Relaxed surfaces of ScInRh2 (I4/mmm)

Miller indices refer to the conventional cell with roughly a = 4.5 Å, c = 13.2 Å. A slab's termination, or an adsorbate's site, needn't be the most stable one. Unless it was free, the lattice is the bulk crystal's, which may come from another functional.

A (114) slab (10 In, 20 Rh and 10 Sc atoms), relaxed in r2SCAN:
40
Lattice="6.3343 0 0 3.1671 9.0895 0 0 0 24.0152" pbc="T T F"
In 3.167 3.639 7.25
In 3.167 8.239 7.271
Sc 6.334 3.703 7.509
Sc 6.334 8.166 7.472
Rh 1.637 1.374 7.63
Rh 4.698 1.374 7.63
Rh 4.658 5.931 7.633
Rh 8.011 5.931 7.633
Sc 3.167 1.455 9.733
Rh 1.586 3.701 9.713
Rh 4.749 3.701 9.713
Sc 3.167 5.975 9.726
In 6.334 5.986 9.741
Rh 4.744 8.252 9.734
Rh 7.924 8.252 9.734
In 6.334 1.427 9.761
Rh 1.584 1.495 12.008
Rh 4.75 1.495 12.008
In 3.167 3.762 12.004
Sc 6.334 3.753 11.968
Rh 4.751 6.04 12.008
Rh 7.918 6.04 12.008
Sc 3.167 8.327 12.047
In 6.334 8.318 12.011
Sc 3.167 1.535 14.282
In 6.334 1.563 14.254
Rh 1.577 3.827 14.282
Rh 4.757 3.827 14.282
In 3.167 6.094 14.274
Sc 6.334 6.104 14.29
Rh 4.753 8.379 14.302
Rh 7.916 8.379 14.302
Rh 1.637 1.617 16.386
Rh 4.698 1.617 16.386
Rh 4.844 6.149 16.382
Rh 7.825 6.149 16.382
Sc 3.167 3.913 16.544
Sc 3.167 8.377 16.506
In 6.334 3.841 16.744
In 6.334 8.44 16.765

A (100) slab (10 In, 20 Rh and 10 Sc atoms), relaxed in r2SCAN:
40
Lattice="4.479 0 0 0 13.0377 0 0 0 23.858" pbc="T T F"
In 0 4.921 7.233
In 0 8.117 7.233
Sc 0 1.709 7.476
Sc 0 11.329 7.476
Rh 2.24 0 7.608
Rh 2.24 3.36 7.602
Rh 2.24 6.519 7.576
Rh 2.24 9.677 7.602
Rh 0 0 9.674
In 2.24 1.66 9.716
Rh 0 3.271 9.682
Sc 2.24 4.907 9.654
Rh 0 6.519 9.679
Sc 2.24 8.131 9.654
Rh 0 9.767 9.682
In 2.24 11.378 9.716
Rh 2.24 0 11.929
Sc 0 1.673 11.929
Rh 2.24 3.292 11.929
In 0 4.905 11.929
Rh 2.24 6.519 11.929
In 0 8.133 11.929
Rh 2.24 9.746 11.929
Sc 0 11.365 11.929
In 2.24 1.66 14.142
In 2.24 11.378 14.142
Rh 0 0 14.184
Rh 0 3.271 14.176
Sc 2.24 4.907 14.204
Rh 0 6.519 14.179
Sc 2.24 8.131 14.204
Rh 0 9.767 14.176
Rh 2.24 0 16.25
Rh 2.24 3.36 16.256
Rh 2.24 6.519 16.282
Rh 2.24 9.677 16.256
Sc 0 1.709 16.382
Sc 0 11.329 16.382
In 0 4.921 16.625
In 0 8.117 16.625

A (116) slab (24 In, 48 Rh and 24 Sc atoms), relaxed in r2SCAN:
96
Lattice="6.3343 0 0 0 23.0454 0 0 0 25.6507" pbc="T T F"
Rh 1.563 1.605 7.724
Rh 4.772 1.605 7.724
In 0 3.762 7.716
In 0 15.266 7.858
Sc 3.167 3.639 7.984
Sc 3.167 15.401 7.997
Rh 1.515 17.369 8.501
Rh 4.82 17.369 8.501
In 0 19.645 8.529
Rh 1.51 5.814 8.582
Rh 4.824 5.814 8.582
In 0 8.08 8.65
Sc 3.167 19.571 8.742
Sc 3.167 7.956 8.84
Rh 1.634 21.675 9.334
Rh 4.7 21.675 9.334
Rh 1.651 10.114 9.45
Rh 4.684 10.114 9.45
In 3.167 12.363 9.439
Sc 0 0.902 9.634
Sc 0 12.317 9.607
In 3.167 0.863 9.694
Rh 1.6 14.595 10.004
Rh 4.734 14.595 10.004
Rh 1.572 3.143 10.155
Rh 4.763 3.143 10.155
Sc 0 5.369 10.63
Sc 0 16.912 10.58
In 3.167 16.92 10.595
In 3.167 5.368 10.651
Rh 1.568 19.149 10.99
Rh 4.766 19.149 10.99
Rh 1.578 7.592 11.104
Rh 4.756 7.592 11.104
In 0 21.371 11.485
Sc 3.167 21.364 11.485
In 0 9.808 11.573
Sc 3.167 9.815 11.567
Rh 1.587 12.09 11.827
Rh 4.747 12.09 11.827
Rh 1.583 0.556 11.948
Rh 4.752 0.556 11.948
In 0 14.295 12.291
Sc 3.167 14.272 12.277
Sc 3.167 2.74 12.354
In 0 2.753 12.401
Rh 1.581 16.529 12.786
Rh 4.754 16.529 12.786
Rh 1.586 4.981 12.864
Rh 4.748 4.981 12.864
In 3.167 18.757 13.25
Sc 0 18.771 13.296
Sc 0 7.238 13.373
In 3.167 7.215 13.36
Rh 1.584 20.954 13.703
Rh 4.75 20.954 13.703
Rh 1.58 9.42 13.823
Rh 4.754 9.42 13.823
Sc 0 11.696 14.084
In 3.167 11.702 14.078
Sc 0 0.146 14.166
In 3.167 0.139 14.165
Rh 1.589 13.918 14.547
Rh 4.745 13.918 14.547
Rh 1.599 2.361 14.66
Rh 4.736 2.361 14.66
In 0 16.142 15
Sc 3.167 16.141 15.021
In 0 4.591 15.056
Sc 3.167 4.598 15.07
Rh 1.596 18.367 15.496
Rh 4.739 18.367 15.496
Rh 1.567 6.915 15.647
Rh 4.767 6.915 15.647
Sc 3.167 9.193 16.044
In 0 20.647 15.957
Sc 3.167 20.608 16.016
In 0 9.147 16.212
Rh 1.517 11.396 16.201
Rh 4.818 11.396 16.201
Rh 1.533 22.881 16.316
Rh 4.801 22.881 16.316
Sc 0 13.554 16.811
Sc 0 1.939 16.909
In 3.167 13.43 17.001
In 3.167 1.865 17.122
Rh 1.657 15.696 17.069
Rh 4.677 15.696 17.069
Rh 1.653 4.142 17.15
Rh 4.682 4.142 17.15
Sc 0 6.109 17.653
Sc 0 17.871 17.667
In 3.167 6.245 17.792
In 3.167 17.749 17.935
Rh 1.604 19.906 17.926
Rh 4.73 19.906 17.926

A (103) slab (16 In, 32 Rh and 16 Sc atoms), relaxed in r2SCAN:
64
Lattice="8.958 0 0 -2.2395 9.3613 0 0 0 27.3761" pbc="T T F"
Rh 0.004 1.284 7.813
Sc 2.241 8.218 8.024
Sc 6.715 8.218 7.951
In 6.677 2.673 8.449
In 2.28 2.69 8.45
Rh 2.247 5.401 8.535
Rh 6.711 5.359 8.552
Rh 0.055 9.322 9.041
Rh 4.429 9.321 9.051
In -0.003 6.559 9.319
In 4.482 6.562 9.34
Rh 0.001 3.828 9.776
Rh 4.477 3.817 9.764
Sc 4.477 1.189 10.14
Sc 0.001 1.154 10.232
Rh 6.717 7.718 10.593
Rh 2.242 7.756 10.577
Sc 2.225 4.974 10.956
Sc 6.734 4.965 10.965
Rh 2.252 2.25 11.334
Rh 6.706 2.245 11.338
In 0.002 8.864 11.735
In 4.477 8.865 11.755
Rh 0.008 6.152 12.181
Rh 4.471 6.153 12.186
In 0 3.396 12.476
In 4.479 3.406 12.47
Rh 0.002 0.638 12.918
Rh 4.477 0.647 12.87
Sc 2.244 7.288 13.348
Sc 6.713 7.283 13.349
Rh 2.239 4.538 13.689
Rh 6.719 4.541 13.687
Sc 2.245 1.796 14.027
Sc 6.714 1.791 14.028
Rh -0.002 8.441 14.458
Rh 4.481 8.432 14.506
In 0 5.683 14.901
In 4.479 5.673 14.906
Rh -0.008 2.927 15.195
Rh 4.487 2.926 15.19
In -0.002 0.215 15.641
In 4.481 0.214 15.621
Rh 2.252 6.834 16.038
Rh 6.706 6.829 16.042
Sc 2.224 4.114 16.412
Sc 6.733 4.105 16.42
Rh 6.716 1.323 16.799
Rh 2.241 1.361 16.783
Sc -0.001 7.925 17.144
Sc 4.481 7.89 17.236
Rh -0.001 5.251 17.6
Rh 4.481 5.262 17.612
In 4.476 2.517 18.036
In 0.003 2.52 18.057
Rh 2.29 9.119 18.325
Rh 6.663 9.119 18.335
Rh 2.247 3.72 18.824
Rh 6.711 3.678 18.841
In 2.281 6.406 18.927
In 6.678 6.389 18.926
Sc 2.243 0.861 19.425
Sc 6.717 0.861 19.352
Rh -0.004 7.795 19.563
